Relaxed structures from a DFT study of an O vacancy near the interface of Al2O3 on 4H-SiC(0001)

They can include metastable forms and reference structures, such as a clean host or a free molecule. Learned potentials proposed many of the starting structures, and made any amorphous part.

A periodic cell (Al50C75H4O80Si75, charge +2), relaxed in r2SCAN:
284
Lattice="11.0974 0 0 -0.4268 11.0892 0 0.2194 0.2714 24.2736" pbc="T T T"
C 8.152 0.792 0.107
C 10.318 3.119 0.217
C 7.268 3.74 0.192
C 4.199 4.516 0.226
C 6.45 6.664 0.184
C 0.433 8.23 0.186
C 5.57 9.633 0.201
C 0.03 0.106 0.289
C 5.142 1.537 0.282
C 3.437 7.559 0.332
C 8.649 8.911 0.267
C 2.541 10.514 0.295
C 2.21 2.376 0.364
C 9.441 5.984 0.416
C 1.314 5.275 0.471
Si 6.456 0.278 0.796
Si 8.579 2.53 0.776
Si 5.552 3.293 0.816
Si 4.723 6.229 0.816
Si 6.87 8.404 0.801
Si 0.445 1.864 0.864
Si 7.698 5.452 0.879
Si 1.706 7.061 0.898
Si 3.917 9.246 0.941
Si 0.84 9.922 0.9
Si 8.976 10.687 0.857
Si 3.474 1.107 0.971
Si 9.897 7.711 0.985
Si 2.62 4.069 1.13
Si 10.694 4.76 1.067
C 6.453 0.317 2.721
C 8.589 2.534 2.712
C 5.579 3.287 2.738
C 4.729 6.249 2.739
C 6.893 8.445 2.721
C 3.462 1.077 2.823
C 0.483 1.823 2.768
C 7.716 5.48 2.773
C 1.749 6.997 2.796
C 9.876 7.718 2.837
C 3.879 9.237 2.806
C 0.9 9.941 2.784
C 9.008 10.679 2.753
C 2.609 4.031 2.93
C 10.713 4.761 2.892
Si 1.747 0.578 3.42
Si 9.859 1.316 3.389
Si 6.879 2.046 3.358
Si 8.983 4.248 3.427
Si 6.008 5.007 3.397
Si 8.15 7.211 3.405
Si 5.178 7.969 3.383
Si 2.179 8.718 3.433
Si 10.285 9.454 3.422
Si 7.301 10.176 3.377
Si 4.335 10.937 3.428
Si 3.913 2.793 3.466
Si 0.892 3.52 3.49
Si 3.043 5.784 3.453
Si 0.055 6.499 3.471
C 1.758 0.572 5.311
C 9.869 1.313 5.295
C 6.879 2.043 5.277
C 3.906 2.784 5.343
C 9.004 4.256 5.317
C 6.019 5.003 5.299
C 3.043 5.756 5.338
C 0.056 6.486 5.342
C 8.155 7.216 5.299
C 5.172 7.959 5.291
C 2.184 8.704 5.319
C 10.294 9.45 5.308
C 7.304 10.173 5.281
C 4.322 10.924 5.315
C 0.907 3.52 5.358
Si 6.458 0.318 5.921
Si 3.468 1.059 5.947
Si 0.479 1.793 5.948
Si 8.579 2.533 5.929
Si 5.616 3.279 5.941
Si 10.715 4.756 5.949
Si 7.728 5.494 5.932
Si 4.755 6.235 5.946
Si 9.861 7.721 5.93
Si 6.878 8.449 5.923
Si 3.896 9.193 5.933
Si 0.906 9.935 5.936
Si 9.008 10.676 5.919
Si 2.624 4.019 5.961
Si 1.76 6.98 5.956
C 6.45 0.305 7.812
C 3.471 1.056 7.836
C 0.492 1.79 7.836
C 8.582 2.529 7.826
C 5.621 3.275 7.835
C 10.726 4.752 7.829
C 7.745 5.494 7.819
C 4.76 6.221 7.841
C 1.761 6.965 7.837
C 9.867 7.72 7.808
C 6.879 8.44 7.814
C 3.891 9.183 7.827
C 0.914 9.927 7.82
C 9.012 10.672 7.807
C 2.632 4.008 7.855
Si 8.146 0.796 8.444
Si 10.298 3.021 8.434
Si 9.451 5.999 8.449
Si 0.473 8.203 8.439
Si 8.582 8.946 8.441
Si 10.725 11.149 8.439
Si 5.186 1.547 8.452
Si 2.202 2.283 8.477
Si 7.32 3.785 8.473
Si 4.346 4.493 8.489
Si 1.341 5.233 8.455
Si 6.471 6.713 8.472
Si 3.475 7.451 8.451
Si 5.602 9.662 8.456
Si 2.618 10.424 8.461
C 8.124 0.785 10.347
C 5.189 1.544 10.333
C 10.299 3.016 10.316
C 9.481 6.013 10.329
C 3.459 7.427 10.347
C 0.481 8.203 10.33
C 8.579 8.95 10.323
C 10.729 11.138 10.326
C 2.213 2.283 10.423
C 7.339 3.796 10.393
C 4.356 4.468 10.421
C 1.351 5.216 10.36
C 6.483 6.694 10.368
C 5.586 9.632 10.357
C 2.621 10.429 10.379
Si 0.468 1.776 10.916
Si 8.592 2.512 10.86
Si 10.724 4.75 10.948
Si 1.734 6.952 10.892
Si 3.876 9.139 10.933
Si 9.002 10.666 10.919
Si 6.404 0.263 10.982
Si 3.518 1.06 10.991
Si 5.661 3.229 11.031
Si 2.639 4.017 10.98
Si 7.815 5.534 11.039
Si 4.778 6.218 10.984
Si 9.866 7.744 10.958
Si 6.885 8.42 10.999
Si 0.908 9.915 10.951
H 0.428 1.739 12.401
O 8.586 2.465 12.526
H 4.726 6.234 12.475
O 6.145 0.197 12.595
O 10.727 4.725 12.557
O 1.695 6.939 12.569
O 9.775 7.927 12.614
O 6.929 8.282 12.598
O 3.702 9.147 12.6
O 0.888 9.761 12.614
O 9.101 10.764 12.56
O 3.651 1.107 12.717
O 5.764 3.053 12.679
O 2.668 4.058 12.72
O 8.107 5.672 12.684
Al 4.293 10.652 13.466
Al 7.155 2.537 13.633
Al 8.144 7.466 13.562
Al 2.038 8.537 13.628
Al 9.59 1.128 13.738
Al 9.4 4.329 13.668
Al 2.131 5.567 13.707
Al 10.156 9.491 13.676
Al 3.302 2.599 13.759
O 10.252 2.748 14.25
O 7.92 1.113 14.535
O 10.459 11.181 14.464
O 1.942 1.719 14.621
O 7.793 3.87 14.588
O 2.809 6.996 14.64
O 8.743 8.913 14.61
O 2.761 10.125 14.591
O 0.526 8.851 14.782
Al 1.092 10.976 14.814
O 1.215 4.6 14.947
O 4.031 3.475 15.039
O 9.718 5.478 15.039
Al 0.656 2.849 15.086
O 5.197 10.399 15.057
O 7.519 6.901 15.204
Al 7.751 5.23 15.706
Al 6.646 11.228 15.707
Al 0.085 5.596 15.941
Al 3.897 9.564 16.038
Al 8.182 8.405 16.203
Al 2.929 7.088 16.413
Al 4.375 4.125 16.585
O 1.05 6.876 16.643
Al 0.486 8.634 16.614
O 0.772 10.724 16.606
O 6.38 1.502 16.745
O 0.078 2.43 16.718
O 6.17 4.422 16.691
O 4.614 7.897 16.685
O 7.405 10.053 16.824
O 2.404 8.82 16.862
O 9.78 8.462 17.108
O 3.6 10.917 17.136
O 3.19 5.433 17.202
O 8.637 4.88 17.278
Al 7.085 3.071 17.466
Al 0.448 0.95 17.567
Al 4.923 1.188 17.613
O 0.096 4.842 17.563
O 8.654 2.361 17.736
Al 9.99 3.531 17.672
O 7.378 7.423 17.694
O 4.15 2.762 17.775
Al 2.026 10.465 17.941
Al 5.647 7.623 18.118
Al 1.676 5.301 18.279
Al 8.634 6.344 18.34
O 2.003 1.14 18.426
O 0.653 9.018 18.561
Al 7.238 10.152 18.62
O 9.933 11.284 18.601
Al 10.004 8.893 18.927
O 5.719 9.289 18.85
Al 3.075 2.385 19.137
O 6.458 3.258 19.232
O 1.959 3.749 19.166
O 5.133 0.7 19.313
Al 9.262 1.405 19.286
O 10.342 2.871 19.345
O 5.468 6.194 19.342
O 7.629 0.674 19.399
O 9.846 7.111 19.384
O 1.571 6.519 19.595
O 8.388 9.296 19.606
O 2.575 10.118 19.581
O 8.179 5.392 19.749
O 3.708 8.045 19.722
Al 1.922 8.359 19.688
Al 4.32 9.964 19.72
Al 6.543 4.904 19.913
Al 6.357 1.709 20.131
Al 0.709 3.049 20.208
Al 4.461 6.846 20.705
O 3.693 2.256 20.788
Al 9.357 6.199 20.919
O 1.149 1.509 21.032
O 10.386 9.583 21.077
O 9.488 1.034 21.183
O 0.614 4.373 21.296
Al 1.404 6.046 21.338
Al 8.531 9.126 21.425
Al 11.021 0.26 21.498
O 3.301 5.706 21.479
O 1.632 8.483 21.513
O 4.418 10.059 21.48
O 7.102 2.177 21.737
O 6.443 5.019 21.721
O 8.218 7.343 21.666
O 5.65 7.708 21.72
O 10.878 6.749 21.852
O 7.17 10.214 21.941
Al 2.687 1.504 21.996
O 9.157 4.628 22.032
Al 2.915 9.458 22.253
Al 8.171 0.804 22.39
Al 7.58 3.835 22.502
Al 6.813 6.669 22.506
Al -0.014 8.486 22.503
Al 5.651 9.379 22.544
Al 10.758 4.363 22.788
Al 3.298 4.6 22.874
O 2.603 11.061 22.993
O 0.365 0.331 23.137
O 2.687 2.857 23.148
O 9.323 9.11 23.127
O 3.716 8.246 23.203
O 1.542 5.281 23.259
H 5.3 1.799 23.459
H 9.684 6.336 23.603

A periodic cell (Al50C75H4O80Si75, charge -2), relaxed in r2SCAN:
284
Lattice="11.0974 0 0 -0.4268 11.0892 0 0.2194 0.2714 24.2736" pbc="T T T"
C 8.185 0.766 0.143
C 10.34 3.082 0.219
C 7.316 3.709 0.235
C 4.286 4.418 0.166
C 6.493 6.635 0.196
C 0.461 8.193 0.172
C 5.605 9.586 0.237
C 0.038 0.097 0.304
C 5.184 1.473 0.298
C 2.23 2.294 0.344
C 3.472 7.498 0.289
C 8.687 8.891 0.281
C 2.646 10.326 0.26
C 1.307 5.225 0.397
C 9.468 5.959 0.436
Si 6.497 0.229 0.803
Si 8.621 2.49 0.788
Si 5.601 3.225 0.827
Si 4.753 6.166 0.755
Si 6.903 8.374 0.805
Si 0.929 9.896 0.83
Si 3.482 0.941 0.87
Si 0.469 1.83 0.873
Si 7.734 5.422 0.887
Si 1.734 7.003 0.854
Si 9.008 10.661 0.89
Si 2.649 4.011 0.988
Si 9.935 7.683 0.972
Si 3.928 9.185 0.962
Si 10.717 4.721 1.06
C 6.472 0.266 2.741
C 8.61 2.491 2.737
C 5.605 3.232 2.749
C 4.749 6.19 2.714
C 6.916 8.397 2.739
C 3.475 1.016 2.779
C 0.499 1.782 2.785
C 2.626 3.991 2.845
C 7.737 5.441 2.79
C 1.766 6.947 2.777
C 9.898 7.677 2.841
C 3.916 9.157 2.837
C 0.903 9.9 2.764
C 9.015 10.633 2.79
C 10.727 4.716 2.896
Si 1.768 0.526 3.396
Si 9.877 1.272 3.398
Si 6.897 1.994 3.363
Si 3.913 2.736 3.41
Si 9.004 4.205 3.431
Si 6.023 4.957 3.385
Si 3.058 5.727 3.409
Si 8.174 7.17 3.408
Si 5.198 7.907 3.382
Si 2.192 8.673 3.409
Si 10.307 9.413 3.417
Si 7.313 10.127 3.391
Si 4.342 10.882 3.411
Si 0.92 3.482 3.461
Si 0.075 6.454 3.458
C 1.768 0.523 5.306
C 9.877 1.27 5.309
C 6.889 1.997 5.287
C 3.908 2.739 5.315
C 0.922 3.479 5.346
C 9.015 4.213 5.329
C 6.029 4.958 5.299
C 3.054 5.708 5.317
C 0.068 6.442 5.343
C 8.171 7.173 5.312
C 5.189 7.904 5.3
C 2.191 8.656 5.314
C 10.304 9.405 5.316
C 7.31 10.125 5.3
C 4.33 10.877 5.312
Si 6.461 0.272 5.922
Si 3.475 1.014 5.931
Si 0.491 1.75 5.938
Si 8.586 2.49 5.935
Si 5.617 3.233 5.927
Si 2.634 3.976 5.943
Si 10.73 4.712 5.948
Si 7.736 5.45 5.934
Si 4.761 6.188 5.941
Si 1.774 6.933 5.949
Si 9.877 7.678 5.935
Si 6.888 8.402 5.932
Si 3.905 9.144 5.923
Si 0.915 9.887 5.934
Si 9.018 10.63 5.923
C 6.451 0.264 7.815
C 3.473 1.013 7.824
C 0.492 1.746 7.829
C 8.579 2.489 7.833
C 5.618 3.235 7.828
C 2.634 3.968 7.841
C 10.731 4.709 7.836
C 7.744 5.452 7.826
C 4.759 6.181 7.843
C 1.771 6.919 7.84
C 9.875 7.677 7.819
C 6.883 8.399 7.826
C 3.898 9.139 7.826
C 0.917 9.875 7.826
C 9.015 10.628 7.815
Si 8.147 0.754 8.447
Si 5.184 1.509 8.45
Si 10.297 2.975 8.44
Si 10.731 11.103 8.444
Si 2.202 2.244 8.464
Si 7.313 3.744 8.481
Si 4.341 4.453 8.485
Si 1.348 5.191 8.472
Si 9.45 5.958 8.457
Si 6.47 6.673 8.479
Si 3.477 7.414 8.468
Si 0.484 8.147 8.463
Si 8.588 8.902 8.454
Si 5.603 9.625 8.466
Si 2.62 10.379 8.459
C 8.12 0.747 10.342
C 5.179 1.514 10.328
C 10.285 2.967 10.322
C 9.468 5.977 10.331
C 8.579 8.91 10.336
C 10.73 11.089 10.33
C 2.203 2.243 10.382
C 7.32 3.762 10.411
C 4.342 4.437 10.404
C 1.35 5.171 10.376
C 6.477 6.664 10.373
C 3.465 7.401 10.367
C 0.489 8.133 10.364
C 5.587 9.608 10.368
C 2.615 10.384 10.364
Si 0.476 1.734 10.913
Si 8.571 2.471 10.88
Si 10.713 4.71 10.946
Si 9 10.631 10.928
Si 6.4 0.244 10.994
Si 3.491 1.022 10.976
Si 5.626 3.204 11.031
Si 2.63 3.959 11.011
Si 4.771 6.181 10.982
Si 1.76 6.887 10.985
Si 9.863 7.702 10.991
Si 6.879 8.391 11.013
Si 3.878 9.121 10.969
Si 0.911 9.855 10.964
Si 7.805 5.509 11.059
H 0.469 1.701 12.391
O 8.493 2.397 12.535
O 10.64 4.698 12.532
H 4.734 6.178 12.475
O 6.154 0.235 12.608
O 1.833 6.85 12.647
O 9.744 7.904 12.645
O 6.914 8.262 12.612
O 3.732 9.193 12.621
O 0.884 9.681 12.609
O 9.075 10.737 12.562
O 3.602 1.07 12.656
O 5.654 3.062 12.71
O 2.724 3.954 12.689
O 8.064 5.679 12.695
Al 4.238 10.761 13.486
Al 8.12 7.473 13.618
Al 9.58 1.113 13.729
Al 7.08 2.482 13.698
Al 9.388 4.303 13.69
Al 2.01 8.49 13.697
Al 10.165 9.462 13.727
Al 3.704 2.668 13.842
Al 2.557 5.438 13.95
O 10.278 2.725 14.16
O 10.509 11.192 14.387
O 7.949 1.085 14.578
O 7.783 3.862 14.583
O 2.706 10.172 14.584
O 2.011 1.829 14.709
O 2.884 7.12 14.733
O 8.693 8.942 14.655
O 3.867 4.384 14.784
O 0.459 8.767 14.791
Al 1.128 11.133 14.832
O 1.225 4.646 14.964
Al 0.66 2.923 15.054
O 9.75 5.415 15.054
O 5.177 10.445 15.086
O 7.536 6.891 15.266
Al 7.817 5.211 15.765
Al 6.646 11.247 15.767
Al 0.123 5.622 15.984
Al 4.6 1.516 16.103
Al 3.861 9.688 16.093
Al 8.088 8.457 16.289
Al 4.409 4.463 16.459
Al 2.898 7.256 16.497
O 11.014 2.487 16.64
Al 0.399 8.681 16.634
O 0.639 10.763 16.568
O 6.297 1.494 16.715
O 6.214 4.438 16.695
O 1.03 6.955 16.671
O 4.562 8.101 16.813
O 2.335 8.964 16.847
O 7.362 10.119 16.912
O 3.476 11.202 16.987
O 9.702 8.522 17.146
O 4.053 2.867 17.218
O 8.778 5.139 17.302
O 3.259 5.632 17.267
Al 0.27 1.006 17.512
Al 6.808 2.962 17.619
O 0.254 4.815 17.607
Al 9.935 3.666 17.702
O 7.205 7.573 17.809
O 8.491 2.608 17.888
Al 1.966 10.539 17.854
O 1.862 1.174 18.338
Al 1.813 5.322 18.352
Al 8.509 6.505 18.404
Al 5.409 7.863 18.4
O 10.117 0.293 18.479
Al 3.248 2.218 18.65
O 0.609 9.066 18.579
Al 7.165 10.363 18.725
Al 9.959 8.985 18.971
O 5.582 9.627 18.99
O 2.279 3.702 19.12
O 10.411 2.904 19.271
O 6.193 3.419 19.307
Al 9.167 1.529 19.382
O 9.771 7.22 19.406
O 2.613 10.099 19.411
O 7.38 0.897 19.514
O 5.486 6.304 19.496
O 4.557 1.184 19.557
O 1.633 6.526 19.649
O 3.76 7.973 19.618
Al 1.975 8.402 19.718
O 8.345 9.447 19.657
O 8.174 5.429 19.782
Al 4.234 10.437 19.837
Al 0.825 3.201 20.033
Al 6.526 5.015 19.991
Al 5.963 2.028 20.419
Al 4.405 6.926 20.844
O 1.278 1.824 20.941
Al 9.386 6.26 20.934
O 9.65 1.045 21.125
O 10.449 9.649 21.092
O 0.608 4.483 21.154
Al 0.322 0.332 21.534
O 4.364 2.711 21.503
Al 1.463 6.1 21.452
O 1.742 8.421 21.549
Al 8.585 9.231 21.463
O 3.391 5.634 21.594
O 4.343 10.282 21.616
O 8.225 7.419 21.655
Al 2.819 1.63 21.842
O 7.221 2.296 21.797
O 6.466 5.084 21.811
O 10.871 6.841 21.789
O 5.667 7.835 21.755
O 7.214 10.308 21.99
O 1.805 11.058 21.968
O 9.218 4.678 22.061
Al 8.349 0.879 22.37
Al 0.047 8.492 22.447
Al 6.838 6.774 22.513
Al 5.647 9.503 22.546
Al 7.661 3.905 22.552
Al 3.9 4.163 22.575
Al 2.795 9.716 22.591
Al 10.859 4.298 22.732
O 2.599 2.839 23.149
O 9.364 9.098 23.148
O 11.036 0.535 23.197
O 1.252 5.33 23.235
O 3.687 8.224 23.173
H 5.395 1.736 23.475
H 9.735 6.289 23.622

A periodic cell (Al50C75H4O80Si75, charge -1, net moment 1 μB), relaxed in r2SCAN:
284
Lattice="11.0974 0 0 -0.4268 11.0892 0 0.2194 0.2714 24.2736" pbc="T T T"
C 8.175 0.78 0.133
C 10.336 3.094 0.229
C 7.315 3.728 0.232
C 4.287 4.446 0.17
C 6.49 6.654 0.191
C 0.46 8.217 0.157
C 5.602 9.606 0.232
C 0.036 0.115 0.301
C 5.178 1.502 0.307
C 2.221 2.339 0.346
C 3.468 7.535 0.299
C 8.684 8.905 0.272
C 1.301 5.253 0.389
C 9.467 5.976 0.429
C 2.639 10.39 0.534
Si 6.489 0.25 0.811
Si 8.615 2.507 0.792
Si 5.604 3.256 0.837
Si 4.755 6.188 0.758
Si 1.726 7.03 0.85
Si 6.905 8.39 0.806
Si 3.488 1.042 0.941
Si 0.468 1.851 0.88
Si 7.734 5.441 0.887
Si 0.886 9.909 0.856
Si 8.999 10.677 0.882
Si 2.645 4.05 0.994
Si 9.931 7.699 0.969
Si 3.962 9.189 0.998
Si 10.714 4.742 1.062
C 6.469 0.289 2.742
C 8.607 2.51 2.735
C 4.747 6.216 2.713
C 6.916 8.417 2.736
C 3.477 1.062 2.823
C 0.498 1.801 2.786
C 5.604 3.258 2.754
C 2.624 4.021 2.848
C 7.737 5.462 2.786
C 1.766 6.973 2.771
C 9.898 7.698 2.837
C 0.898 9.92 2.782
C 9.014 10.653 2.782
C 10.726 4.737 2.894
C 3.92 9.183 2.86
Si 1.763 0.552 3.414
Si 9.875 1.292 3.401
Si 6.896 2.018 3.371
Si 3.916 2.78 3.437
Si 9.003 4.225 3.433
Si 6.025 4.982 3.389
Si 3.057 5.754 3.414
Si 8.175 7.189 3.41
Si 5.204 7.926 3.396
Si 2.191 8.693 3.422
Si 10.298 9.431 3.427
Si 7.312 10.148 3.393
Si 4.345 10.91 3.431
Si 0.919 3.505 3.466
Si 0.075 6.475 3.459
C 1.767 0.543 5.314
C 9.876 1.289 5.309
C 6.888 2.018 5.289
C 3.909 2.767 5.329
C 0.922 3.499 5.347
C 9.015 4.232 5.327
C 6.029 4.98 5.299
C 3.053 5.731 5.319
C 0.069 6.462 5.342
C 8.171 7.192 5.311
C 5.19 7.925 5.305
C 2.191 8.676 5.32
C 10.302 9.424 5.319
C 7.31 10.146 5.299
C 4.331 10.9 5.322
Si 6.463 0.292 5.929
Si 3.475 1.038 5.941
Si 0.489 1.77 5.945
Si 8.586 2.51 5.939
Si 5.619 3.256 5.934
Si 7.737 5.469 5.937
Si 4.761 6.208 5.946
Si 9.876 7.696 5.939
Si 6.89 8.422 5.937
Si 3.906 9.165 5.932
Si 0.913 9.906 5.941
Si 9.017 10.65 5.929
Si 2.632 4 5.952
Si 10.73 4.731 5.951
Si 1.773 6.953 5.956
C 6.453 0.283 7.818
C 3.474 1.032 7.829
C 0.492 1.764 7.832
C 8.58 2.507 7.835
C 5.62 3.253 7.83
C 2.632 3.987 7.845
C 10.73 4.726 7.837
C 7.745 5.469 7.827
C 4.76 6.2 7.842
C 1.77 6.936 7.843
C 9.875 7.693 7.82
C 6.884 8.418 7.827
C 3.898 9.158 7.83
C 0.917 9.892 7.829
C 9.016 10.646 7.817
Si 10.297 2.992 8.445
Si 10.732 11.12 8.448
Si 8.148 0.772 8.451
Si 5.186 1.526 8.451
Si 2.202 2.261 8.469
Si 7.314 3.762 8.484
Si 4.341 4.473 8.482
Si 1.346 5.208 8.476
Si 9.45 5.974 8.46
Si 6.47 6.692 8.479
Si 3.476 7.431 8.47
Si 0.484 8.164 8.466
Si 8.588 8.918 8.456
Si 5.605 9.644 8.47
Si 2.619 10.396 8.464
C 8.123 0.762 10.345
C 5.181 1.529 10.328
C 10.286 2.979 10.326
C 9.467 5.988 10.333
C 8.58 8.923 10.336
C 10.733 11.103 10.333
C 2.205 2.258 10.383
C 7.319 3.776 10.417
C 4.343 4.456 10.395
C 1.348 5.184 10.379
C 6.476 6.681 10.369
C 3.465 7.416 10.366
C 0.489 8.147 10.363
C 5.59 9.628 10.373
C 2.616 10.399 10.367
Si 0.479 1.746 10.919
Si 8.573 2.484 10.886
Si 9.002 10.642 10.927
Si 6.406 0.262 10.998
Si 3.492 1.035 10.98
Si 5.622 3.223 11.01
Si 2.633 3.974 11.003
Si 10.711 4.72 10.951
Si 4.772 6.199 10.98
Si 1.759 6.901 10.982
Si 9.864 7.712 10.987
Si 6.88 8.406 11.014
Si 3.88 9.136 10.967
Si 0.912 9.868 10.969
Si 7.802 5.526 11.06
H 0.48 1.707 12.397
O 8.488 2.412 12.542
O 10.633 4.692 12.537
H 4.739 6.19 12.472
O 6.166 0.275 12.618
O 1.831 6.856 12.642
O 9.745 7.901 12.64
O 6.911 8.274 12.612
O 3.744 9.205 12.618
O 0.888 9.686 12.614
O 9.076 10.737 12.561
O 3.622 1.09 12.658
O 5.618 3.078 12.715
O 2.764 3.967 12.68
O 8.045 5.692 12.694
Al 4.238 10.767 13.482
Al 8.112 7.454 13.603
Al 9.588 1.084 13.746
Al 7.073 2.445 13.703
Al 3.916 2.753 13.745
Al 9.4 4.242 13.694
Al 2.007 8.476 13.695
Al 10.157 9.443 13.723
Al 2.565 5.421 13.947
O 10.302 2.687 14.16
O 10.487 11.15 14.414
O 7.957 1.067 14.585
O 7.78 3.832 14.579
O 8.686 8.922 14.645
O 2.707 10.135 14.596
O 2.872 7.096 14.73
O 1.999 1.736 14.814
O 3.925 4.406 14.76
O 0.461 8.753 14.786
Al 1.111 11.082 14.85
O 1.25 4.6 14.968
Al 0.685 2.866 15.071
O 9.757 5.36 15.06
O 5.165 10.448 15.087
O 7.552 6.865 15.261
Al 7.845 5.186 15.753
Al 6.644 11.23 15.765
Al 0.137 5.576 15.975
Al 4.586 1.496 16.067
Al 3.85 9.663 16.081
Al 8.089 8.431 16.267
Al 4.423 4.448 16.447
Al 2.888 7.221 16.49
Al 0.39 8.654 16.621
O 0.611 10.695 16.592
O 6.283 1.469 16.717
O 10.981 2.446 16.65
O 6.222 4.418 16.698
O 1.016 6.93 16.657
O 4.563 8.06 16.763
O 2.34 8.929 16.878
O 7.375 10.101 16.898
O 3.465 11.183 16.992
O 9.695 8.498 17.139
O 4.039 2.847 17.184
O 8.79 5.105 17.305
O 3.252 5.593 17.268
Al 0.248 0.96 17.505
Al 6.799 2.939 17.605
O 0.27 4.769 17.603
Al 9.946 3.632 17.708
O 7.214 7.547 17.789
O 8.481 2.587 17.907
Al 1.951 10.505 17.86
O 1.841 1.14 18.335
Al 5.423 7.821 18.331
Al 1.821 5.244 18.356
Al 8.521 6.482 18.388
O 10.107 0.258 18.513
Al 3.244 2.171 18.604
O 0.598 9.029 18.586
Al 7.16 10.331 18.702
Al 9.938 8.972 18.944
O 5.574 9.585 18.907
O 2.283 3.63 19.147
O 10.419 2.849 19.284
O 6.192 3.395 19.297
Al 9.116 1.519 19.353
O 5.507 6.262 19.444
O 9.761 7.215 19.407
O 2.611 10.072 19.434
O 7.351 0.857 19.51
O 4.545 1.179 19.542
O 3.738 7.895 19.543
O 1.615 6.455 19.648
Al 1.965 8.334 19.642
O 8.327 9.42 19.66
Al 4.262 10.441 19.735
O 8.19 5.408 19.776
Al 6.546 4.985 19.968
Al 0.844 3.072 20.054
Al 5.925 2.029 20.418
Al 4.419 6.862 20.758
Al 9.382 6.25 20.926
O 1.292 1.643 20.955
O 9.548 1.074 21.139
O 10.432 9.674 21.095
O 0.638 4.363 21.185
Al 1.451 6.004 21.43
Al 11.178 0.365 21.502
O 4.365 2.725 21.508
O 1.726 8.447 21.472
Al 8.556 9.198 21.459
O 4.423 10.161 21.482
O 3.384 5.632 21.583
O 8.213 7.395 21.659
O 5.628 7.76 21.749
O 7.168 2.285 21.804
O 6.46 5.056 21.793
O 10.889 6.829 21.761
Al 2.848 1.66 21.899
O 7.193 10.27 21.997
O 9.22 4.666 22.057
Al 2.87 9.582 22.275
Al 8.239 0.865 22.375
Al 0.039 8.495 22.44
O 2.178 11.134 22.372
Al 7.657 3.893 22.549
Al 6.825 6.736 22.51
Al 5.64 9.437 22.546
Al 3.917 4.183 22.58
Al 10.85 4.278 22.746
O 9.355 9.095 23.137
O 11.137 0.503 23.181
O 2.588 2.907 23.152
O 1.232 5.344 23.233
O 3.72 8.341 23.206
H 5.365 1.766 23.485
H 9.736 6.3 23.615
